Relaxed surfaces of Sc5GeSe5 (C2/m)

Miller indices refer to the conventional cell with roughly a = 12.2 Å, b = 5.4 Å, c = 7.7 Å, beta = 108.3°. A slab's termination, or an adsorbate's site, needn't be the most stable one. Unless it was free, the lattice is the bulk crystal's, which may come from another functional.

A (010) slab (4 Ge, 20 Sc and 20 Se atoms), relaxed in r2SCAN+rVV10:
44
Lattice="7.6626 0 0 3.8399 11.5385 0 0 0 23.0459" pbc="T T F"
Se 5.751 5.769 7.105
Se 5.794 1.993 7.349
Ge 1.92 5.769 7.348
Se 5.709 9.545 7.349
Se 1.868 1.985 7.355
Se 9.634 9.553 7.355
Sc 0 0 7.61
Sc 3.806 3.888 7.59
Sc 7.676 3.92 7.614
Sc 3.826 7.618 7.614
Sc 7.697 7.65 7.59
Se 3.831 0 10.11
Sc 1.924 1.85 10.095
Sc 5.741 1.863 10.1
Sc 5.762 9.675 10.1
Sc 9.579 9.689 10.095
Ge 0 0 10.197
Se 3.848 3.831 10.192
Se 7.655 3.838 10.22
Sc 1.92 5.769 10.153
Se 3.847 7.7 10.22
Se 7.655 7.708 10.192
Se 1.927 1.931 12.826
Ge 1.92 5.769 12.849
Se 9.575 9.607 12.826
Sc 0 0 12.893
Se 5.735 1.939 12.854
Sc 3.842 3.906 12.946
Se 5.751 5.769 12.936
Sc 7.661 7.632 12.946
Se 5.768 9.6 12.854
Sc 7.659 3.92 12.951
Sc 3.844 7.619 12.951
Sc 1.906 1.849 15.432
Sc 1.92 5.769 15.435
Sc 9.596 9.69 15.432
Sc 5.777 1.881 15.455
Sc 5.725 9.657 15.455
Ge 0 0 15.698
Se 3.789 3.776 15.697
Se 7.714 3.784 15.691
Se 3.788 7.755 15.691
Se 7.714 7.762 15.697
Se 3.831 0 15.941

A (20-1) slab (2 Ge, 10 Sc and 10 Se atoms), relaxed in r2SCAN+rVV10 with the first 11 atoms held:
22
Lattice="5.4306 0 0 2.7153 8.1402 0 0 0 23.1344" pbc="T T F"
Sc 2.715 0.047 10.151
Se 2.715 2.703 10.202
Se 5.431 5.439 10.186
Se 2.715 8.107 10.218
Sc 2.715 5.359 10.254
Se 2.715 -0.001 12.901
Sc 2.715 2.734 12.881
Se 5.431 2.672 12.934
Ge 2.715 5.406 12.918
Sc 5.431 5.406 12.918
Sc 2.715 8.078 12.954
Se 5.431 2.759 7.089
Se 2.715 5.423 7.398
Ge 5.431 8.138 7.374
Sc 5.431 0.068 7.591
Sc 2.715 2.652 7.625
Sc 5.431 5.467 7.608
Sc 5.431 2.576 15.524
Sc 2.715 5.486 15.491
Se 2.715 8.13 15.635
Se 2.715 2.775 15.67
Se 5.431 5.264 15.727

A (001) slab (4 Ge, 20 Sc and 20 Se atoms), relaxed in r2SCAN+rVV10:
44
Lattice="6.659 0 0 -2.2303 9.9172 0 0 0 29.4412" pbc="T T F"
Se 2.123 2.024 7.425
Se 5.499 0.417 8.587
Se 1.039 5.568 8.588
Sc 0.155 2.889 8.694
Sc 2.091 7.989 8.938
Sc 3.25 1.548 9.635
Se 4.498 3.994 9.799
Se -0.073 8.91 9.909
Sc -1.033 6.396 10.082
Sc 6.603 0.02 11.083
Ge 1.128 2.471 11.08
Sc 2.243 4.95 11.053
Ge 3.362 7.416 11.093
Se 4.375 1.021 12.226
Sc 5.613 3.414 12.306
Se 0.037 5.928 12.413
Sc 1.194 8.412 12.372
Sc 2.183 1.995 13.496
Se 3.353 4.448 13.483
Sc 4.405 6.958 13.542
Se -1.092 9.41 13.507
Se -0.02 2.941 14.703
Se 2.239 7.963 14.738
Se 3.312 1.494 15.934
Sc 4.473 3.946 15.899
Sc 0.036 8.909 15.946
Se -1.134 6.456 15.958
Se 2.183 4.976 17.028
Sc 1.025 2.491 17.069
Sc 3.265 7.489 17.135
Se -2.156 9.883 17.215
Ge 5.516 3.487 18.348
Sc 4.506 0.966 18.358
Sc -0.024 5.954 18.388
Ge 1.091 8.433 18.361
Sc 3.253 4.507 19.359
Se 2.292 1.994 19.532
Se 4.381 6.91 19.643
Sc -1.031 9.356 19.806
Sc 0.128 2.915 20.503
Sc 2.064 8.015 20.747
Se 5.61 0.569 20.854
Se 1.181 5.336 20.853
Se 0.097 8.88 22.016
